Relaxed structures: Im-3m W(100) on Pnma PdGe(111)

9 cells of W(100) on 2 of PdGe(111), with [02-1] along [01-1]; the film is strained by +4.7% and +0.3% in the plane and −1.7% along its normal. The learned potential PET-MAD placed the film on the substrate, for up to three pairs of terminations. DFT then relaxed up to 6 Å on each side of the interface, with the rest of the substrate held and the rest of the film rigid, and the same atoms of each slab alone.

The interface (Ge40Pd40W72), relaxed in r2SCAN+rVV10:
152
Lattice="-1.8327 6.9804 0 -13.509 0 0 0 0 38.4" pbc="T T F"
Pd -11.139 3.693 6.894
Pd -4.385 3.693 6.894
Pd -10.096 0.865 7.237
Pd -3.341 0.865 7.237
Ge -7.727 1.365 7.603
Ge -0.972 1.365 7.603
Ge -9.257 4.627 8.031
Ge -2.503 4.627 8.031
Ge -12.134 5.603 8.049
Ge -5.38 5.603 8.049
Pd -14.502 6.575 8.058
Pd -7.748 6.575 8.058
Pd -13.712 3.686 8.358
Pd -6.958 3.686 8.358
Ge -11.843 1.998 8.494
Ge -5.088 1.998 8.494
Pd -9.282 2.427 9.433
Pd -2.528 2.427 9.433
Pd -10.244 6.621 9.55
Pd -3.49 6.621 9.55
Ge -12.722 0.031 10.455
Ge -5.967 0.031 10.455
Pd -12.671 5.311 10.635
Pd -5.917 5.311 10.635
Ge -14.217 3.372 10.807
Ge -7.463 3.372 10.807
Ge -10.229 4.42 10.771
Ge -3.474 4.42 10.771
Pd -11.791 2.466 10.993
Pd -5.037 2.466 10.993
Ge -9.963 0.717 11.178
Ge -3.208 0.717 11.178
Pd -7.519 1.145 12.009
Pd -0.765 1.145 12.009
Pd -8.399 5.316 12.309
Pd -1.644 5.316 12.309
Ge -12.703 5.728 13.132
Ge -5.949 5.728 13.132
Pd -10.86 3.999 13.345
Pd -4.105 3.999 13.345
Ge -12.43 2.069 13.487
Ge -5.676 2.069 13.487
Ge -8.41 3.099 13.543
Ge -1.655 3.099 13.543
Pd -9.98 1.17 13.685
Pd -3.226 1.17 13.685
Ge -9.969 6.421 13.897
Ge -3.215 6.421 13.897
Pd -14.216 6.851 14.778
Pd -7.452 6.861 14.76
Pd -13.334 4.014 14.958
Pd -6.541 4.069 14.957
Pd -9.16 2.75 15.826
Ge -4.013 4.369 15.873
Ge -10.954 4.501 15.892
Ge -6.681 1.931 16.247
Ge -10.496 0.722 16.323
Ge -3.765 0.802 16.326
Pd -9.913 6.938 16.282
Pd -3.175 6.928 16.326
Ge -13.401 1.974 16.487
Ge -1.434 5.093 16.541
Ge -8.13 5.124 16.622
Pd -2.266 2.725 16.739
Pd -5.612 5.515 17.293
Pd -11.365 2.789 17.798
Pd -4.958 2.861 17.795
Pd -11.759 5.715 17.908
Pd -12.453 0.019 17.982
Pd -5.813 0.2 18.006
Pd -8.541 3.298 18.258
Pd -13.921 2.158 19.077
Ge -3.099 2.667 19.336
Ge -7.648 0.54 19.426
Ge -13.38 4.874 19.424
Ge -2.746 5.997 19.43
Ge -6.574 3.533 19.542
Ge -10.16 4.461 19.52
Ge -5.825 6.655 19.51
Ge -10.703 1.179 19.55
W -4.637 4.662 20.741
W -7.997 5.493 20.71
W -5.411 1.577 20.775
W -12.589 0.068 20.922
W -2.191 0.817 20.916
W -8.689 2.395 20.863
W -11.926 3.139 20.87
W -11.263 6.31 20.854
W -1.585 3.924 20.96
W -7.377 0.433 22.306
W -3.53 2.75 22.341
W -6.706 3.539 22.308
W -9.927 4.33 22.326
W -6.036 6.62 22.305
W -10.628 1.238 22.376
W -13.802 1.987 22.375
W -13.13 5.102 22.36
W -2.833 5.865 22.38
W -2.257 0.822 23.937
W -5.458 1.593 23.899
W -8.652 2.386 23.908
W -11.867 3.162 23.941
W -4.782 4.695 23.897
W -7.971 5.477 23.883
W -11.174 6.264 23.916
W -12.553 0.056 23.955
W -1.565 3.926 23.951
W -7.398 0.438 25.423
W -10.601 1.214 25.445
W -3.52 2.762 25.435
W -6.717 3.543 25.425
W -9.909 4.32 25.43
W -13.12 5.089 25.444
W -2.831 5.866 25.445
W -6.038 6.638 25.427
W -13.816 1.99 25.451
W -12.554 0.05 27.019
W -2.251 0.825 27.019
W -5.457 1.601 27.019
W -8.662 2.376 27.019
W -11.868 3.152 27.019
W -1.564 3.928 27.019
W -4.77 4.703 27.019
W -7.976 5.479 27.019
W -11.181 6.254 27.019
W -7.402 0.438 28.526
W -10.608 1.214 28.526
W -13.814 1.989 28.526
W -3.51 2.765 28.526
W -6.716 3.54 28.526
W -9.922 4.316 28.526
W -13.127 5.092 28.526
W -2.824 5.867 28.526
W -6.029 6.643 28.526
W -12.552 0.051 30.166
W -2.249 0.826 30.166
W -5.455 1.602 30.166
W -8.66 2.377 30.166
W -11.866 3.153 30.166
W -1.563 3.929 30.166
W -4.768 4.704 30.166
W -7.974 5.48 30.166
W -11.18 6.255 30.166
W -7.396 0.437 31.496
W -10.602 1.213 31.496
W -13.808 1.989 31.496
W -3.504 2.764 31.496
W -6.71 3.54 31.496
W -9.915 4.315 31.496
W -13.121 5.091 31.496
W -2.818 5.867 31.496
W -6.023 6.642 31.496

The strained slab of Im-3m W(100) alone (W72), relaxed in r2SCAN+rVV10:
72
Lattice="-1.8327 6.9804 0 -13.509 0 0 0 0 24" pbc="T T F"
W -12.505 0.033 6.753
W -2.202 0.809 6.753
W -5.408 1.584 6.753
W -8.613 2.36 6.753
W -11.819 3.136 6.753
W -1.516 3.911 6.753
W -4.721 4.687 6.753
W -7.927 5.462 6.753
W -11.132 6.238 6.753
W -7.355 0.422 8.076
W -10.561 1.198 8.076
W -13.766 1.973 8.076
W -3.463 2.749 8.076
W -6.669 3.524 8.076
W -9.874 4.3 8.076
W -13.08 5.076 8.076
W -2.777 5.851 8.076
W -5.982 6.627 8.076
W -12.507 0.034 9.695
W -2.204 0.81 9.695
W -5.409 1.585 9.695
W -8.615 2.361 9.695
W -11.821 3.137 9.695
W -1.517 3.912 9.695
W -4.723 4.688 9.695
W -7.929 5.463 9.695
W -11.134 6.239 9.695
W -7.356 0.422 11.203
W -10.561 1.198 11.203
W -13.767 1.974 11.203
W -3.464 2.749 11.203
W -6.669 3.525 11.203
W -9.875 4.3 11.203
W -13.081 5.076 11.203
W -2.777 5.851 11.203
W -5.983 6.627 11.203
W -12.508 0.035 12.791
W -2.204 0.81 12.791
W -5.41 1.586 12.791
W -8.616 2.361 12.791
W -11.821 3.137 12.791
W -1.518 3.913 12.791
W -4.724 4.688 12.791
W -7.929 5.464 12.791
W -11.135 6.239 12.791
W -7.356 0.423 14.299
W -10.562 1.198 14.299
W -13.767 1.974 14.299
W -3.464 2.75 14.299
W -6.67 3.525 14.299
W -9.875 4.301 14.299
W -13.081 5.077 14.299
W -2.777 5.852 14.299
W -5.983 6.628 14.299
W -12.506 0.035 15.938
W -2.203 0.811 15.938
W -5.408 1.587 15.938
W -8.614 2.362 15.938
W -11.819 3.138 15.938
W -1.516 3.914 15.938
W -4.722 4.689 15.938
W -7.927 5.465 15.938
W -11.133 6.24 15.938
W -7.35 0.422 17.268
W -10.556 1.198 17.268
W -13.761 1.974 17.268
W -3.458 2.749 17.268
W -6.663 3.525 17.268
W -9.869 4.3 17.268
W -13.075 5.076 17.268
W -2.771 5.852 17.268
W -5.977 6.627 17.268

The interface (Ge40Pd40W72), relaxed in r2SCAN+rVV10:
152
Lattice="-1.8327 6.9804 0 -13.509 0 0 0 0 38.4" pbc="T T F"
Pd -10.089 0.651 6.925
Pd -3.334 0.651 6.925
Ge -7.703 1.217 7.204
Ge -0.948 1.217 7.204
Ge -9.427 4.598 7.541
Ge -2.673 4.598 7.541
Ge -11.973 5.316 7.502
Ge -5.219 5.316 7.502
Pd -14.476 6.42 7.633
Pd -7.721 6.42 7.633
Pd -13.69 3.592 7.849
Pd -6.935 3.592 7.849
Ge -11.83 1.942 8.015
Ge -5.076 1.942 8.015
Pd -9.331 2.433 8.913
Pd -2.577 2.433 8.913
Pd -10.219 6.622 9.189
Pd -3.465 6.622 9.189
Ge -12.711 0.045 9.972
Ge -5.956 0.045 9.972
Pd -12.687 5.29 10.15
Pd -5.932 5.29 10.15
Ge -14.235 3.355 10.302
Ge -7.481 3.355 10.302
Ge -10.241 4.388 10.308
Ge -3.486 4.388 10.308
Pd -11.807 2.452 10.546
Pd -5.052 2.452 10.546
Ge -9.974 0.717 10.717
Ge -3.22 0.717 10.717
Pd -7.523 1.149 11.572
Pd -0.768 1.149 11.572
Pd -8.399 5.316 11.836
Pd -1.644 5.316 11.836
Ge -12.703 5.728 12.659
Ge -5.949 5.728 12.659
Pd -10.86 3.999 12.872
Pd -4.105 3.999 12.872
Ge -12.43 2.069 13.014
Ge -5.676 2.069 13.014
Ge -8.41 3.099 13.07
Ge -1.655 3.099 13.07
Pd -9.98 1.17 13.212
Pd -3.226 1.17 13.212
Ge -9.969 6.421 13.424
Ge -3.215 6.421 13.424
Pd -14.252 6.83 14.23
Pd -7.522 6.846 14.213
Pd -13.297 4.019 14.513
Pd -6.558 4.023 14.47
Ge -4.106 4.365 15.435
Ge -10.851 4.509 15.373
Pd -2.268 2.637 15.612
Pd -9.024 2.756 15.582
Ge -13.357 1.787 15.737
Ge -10.633 0.839 15.767
Ge -6.532 1.835 15.776
Ge -3.828 0.664 15.862
Pd -3.231 6.819 15.875
Ge -1.399 5.103 16.017
Ge -8.08 5.155 16.025
Pd -9.967 6.938 15.958
Pd -5.636 5.427 16.992
Pd -12.435 5.603 16.955
Pd -4.724 2.583 17.243
Pd -11.559 2.81 17.209
Ge -9.174 3.259 18.069
Pd -0.477 1.467 18.213
Ge -2.303 3.053 18.165
Pd -7.21 1.659 18.339
Pd -1.574 5.738 18.356
Pd -8.13 5.812 18.366
Ge -10.671 6.881 18.432
Ge -11.513 0.605 18.622
Ge -13.337 3.929 18.685
Ge -6.559 4.036 18.839
Ge -4.906 0.72 19.374
Pd -4.066 4.138 19.381
Pd -10.619 4.729 19.431
Ge -3.521 6.69 19.549
W -9.952 0.313 20.749
W -2.896 1.796 20.678
W -9.095 2.943 20.746
W -13.087 0.876 20.808
W -6.059 2.544 20.848
W -5.573 5.725 20.836
W -1.956 4.766 20.91
W -8.688 6.429 20.865
W -12.553 4.001 21.04
W -4.844 0.6 22.31
W -11.187 2.091 22.309
W -0.93 2.835 22.336
W -4.118 3.702 22.265
W -7.381 4.453 22.288
W -10.517 5.186 22.319
W -13.7 5.994 22.345
W -3.43 6.752 22.284
W -7.985 1.296 22.359
W -9.944 0.153 23.897
W -13.163 0.934 23.903
W -2.876 1.725 23.86
W -6.052 2.509 23.895
W -9.268 3.265 23.885
W -12.462 4.028 23.947
W -2.183 4.82 23.896
W -5.395 5.612 23.877
W -8.599 6.365 23.913
W -4.8 0.559 25.413
W -8.005 1.327 25.434
W -11.218 2.1 25.423
W -0.927 2.873 25.421
W -4.124 3.665 25.404
W -7.322 4.434 25.413
W -10.525 5.202 25.428
W -13.738 5.978 25.424
W -3.436 6.757 25.41
W -9.958 0.166 26.998
W -13.164 0.941 26.998
W -2.86 1.717 26.998
W -6.066 2.492 26.998
W -9.272 3.268 26.998
W -12.477 4.044 26.998
W -2.174 4.819 26.998
W -5.38 5.595 26.998
W -8.585 6.37 26.998
W -4.806 0.554 28.506
W -8.012 1.33 28.506
W -11.218 2.105 28.506
W -0.914 2.881 28.506
W -4.12 3.657 28.506
W -7.326 4.432 28.506
W -10.531 5.208 28.506
W -13.737 5.983 28.506
W -3.433 6.759 28.506
W -9.956 0.167 30.145
W -13.162 0.942 30.145
W -2.859 1.718 30.145
W -6.064 2.493 30.145
W -9.27 3.269 30.145
W -12.476 4.045 30.145
W -2.172 4.82 30.145
W -5.378 5.596 30.145
W -8.583 6.371 30.145
W -4.8 0.554 31.475
W -8.006 1.329 31.475
W -11.212 2.105 31.475
W -0.908 2.88 31.475
W -4.114 3.656 31.475
W -7.319 4.432 31.475
W -10.525 5.207 31.475
W -13.731 5.983 31.475
W -3.427 6.758 31.475

The interface (Ge40Pd40W72), relaxed in r2SCAN+rVV10:
152
Lattice="-1.8327 6.9804 0 -13.509 0 0 0 0 38.4" pbc="T T F"
Ge -9.4 2.55 6.974
Ge -2.645 2.55 6.974
Ge -11.225 5.892 7.148
Ge -4.471 5.892 7.148
Ge -13.858 6.793 7.246
Ge -7.104 6.793 7.246
Pd -7.651 0.725 7.309
Pd -0.896 0.725 7.309
Ge -13.528 3.201 7.61
Ge -6.773 3.201 7.61
Pd -8.672 4.901 7.554
Pd -1.918 4.901 7.554
Pd -11.183 3.682 8.444
Pd -4.429 3.682 8.444
Pd -10.235 0.93 8.794
Pd -3.481 0.93 8.794
Ge -7.758 1.35 9.628
Ge -1.004 1.35 9.628
Pd -14.511 6.567 9.838
Pd -7.756 6.567 9.838
Ge -9.327 4.626 9.925
Ge -2.572 4.626 9.925
Ge -12.051 5.665 9.912
Ge -5.297 5.665 9.912
Pd -13.628 3.753 10.198
Pd -6.873 3.753 10.198
Ge -11.798 2.023 10.331
Ge -5.044 2.023 10.331
Pd -9.356 2.427 11.216
Pd -2.601 2.427 11.216
Pd -10.241 6.602 11.479
Pd -3.486 6.602 11.479
Ge -12.703 0.04 12.298
Ge -5.949 0.04 12.298
Pd -12.692 5.291 12.51
Pd -5.938 5.291 12.51
Ge -14.263 3.362 12.652
Ge -7.508 3.362 12.652
Ge -10.242 4.392 12.709
Ge -3.488 4.392 12.709
Pd -11.813 2.462 12.851
Pd -5.058 2.462 12.851
Ge -9.969 0.733 13.063
Ge -3.215 0.733 13.063
Pd -7.519 1.145 13.886
Pd -0.765 1.145 13.886
Pd -8.401 5.318 14.166
Pd -1.605 5.29 14.162
Ge -12.675 5.727 15.028
Ge -5.947 5.684 15.028
Pd -10.848 4.005 15.2
Pd -4.056 3.975 15.17
Ge -12.444 2.08 15.387
Ge -5.655 2.092 15.383
Pd -9.996 1.2 15.532
Ge -8.429 3.145 15.505
Ge -1.628 3.083 15.476
Pd -3.146 1.125 15.645
Ge -3.136 6.393 15.715
Ge -9.949 6.456 15.769
Pd -7.481 6.886 16.534
Pd -14.25 6.851 16.588
Pd -13.322 3.972 16.899
Pd -6.588 4.014 16.942
Ge -3.882 4.258 17.632
Ge -10.454 4.423 17.662
Ge -10.425 1.311 18.006
Ge -3.756 0.63 18.104
Ge -6.853 1.874 18.061
Pd -2.122 2.624 18.138
Pd -3.172 6.864 18.149
Ge -13.238 1.729 18.191
Pd -9.778 6.723 18.269
Pd -12.324 5.943 18.499
Ge -1.336 5.061 18.771
Pd -8.877 2.983 19.075
Pd -5.191 5.327 19.267
Pd -4.941 2.496 19.36
Pd -11.733 3.275 19.428
Ge -7.812 5.907 19.467
W -7.28 1.048 20.706
W -10.399 1.278 20.708
W -13.967 2.345 20.719
W -3.04 3.466 20.74
W -4.16 0.288 20.837
W -6.784 3.921 20.8
W -9.897 4.907 20.766
W -13.136 5.605 20.843
W -2.698 6.211 20.763
W -12.501 0.519 22.248
W -8.693 2.849 22.195
W -11.81 3.608 22.227
W -4.713 5.205 22.229
W -2.21 1.325 22.292
W -5.377 2.142 22.257
W -7.91 5.988 22.264
W -11.077 6.682 22.317
W -1.409 4.4 22.37
W -4.139 0.156 23.849
W -7.319 0.938 23.825
W -10.559 1.682 23.811
W -13.731 2.442 23.846
W -3.44 3.278 23.832
W -6.668 4.037 23.816
W -9.871 4.785 23.847
W -2.787 6.356 23.843
W -13.04 5.564 23.872
W -8.602 2.857 25.342
W -12.488 0.53 25.372
W -2.195 1.308 25.376
W -5.397 2.099 25.362
W -11.796 3.622 25.367
W -1.5 4.407 25.388
W -4.714 5.19 25.365
W -7.913 5.968 25.362
W -11.11 6.733 25.377
W -4.135 0.146 26.945
W -7.341 0.921 26.945
W -10.547 1.697 26.945
W -13.752 2.473 26.945
W -3.449 3.248 26.945
W -6.654 4.024 26.945
W -9.86 4.8 26.945
W -13.066 5.575 26.945
W -2.762 6.351 26.945
W -12.493 0.534 28.452
W -2.189 1.31 28.452
W -5.395 2.086 28.452
W -8.6 2.861 28.452
W -11.806 3.637 28.452
W -1.503 4.412 28.452
W -4.708 5.188 28.452
W -7.914 5.964 28.452
W -11.12 6.739 28.452
W -4.134 0.147 30.092
W -7.339 0.923 30.092
W -10.545 1.698 30.092
W -13.75 2.474 30.092
W -3.447 3.249 30.092
W -6.653 4.025 30.092
W -9.858 4.801 30.092
W -13.064 5.576 30.092
W -2.76 6.352 30.092
W -12.486 0.534 31.422
W -2.183 1.31 31.422
W -5.389 2.085 31.422
W -8.594 2.861 31.422
W -11.8 3.636 31.422
W -1.497 4.412 31.422
W -4.702 5.187 31.422
W -7.908 5.963 31.422
W -11.114 6.739 31.422
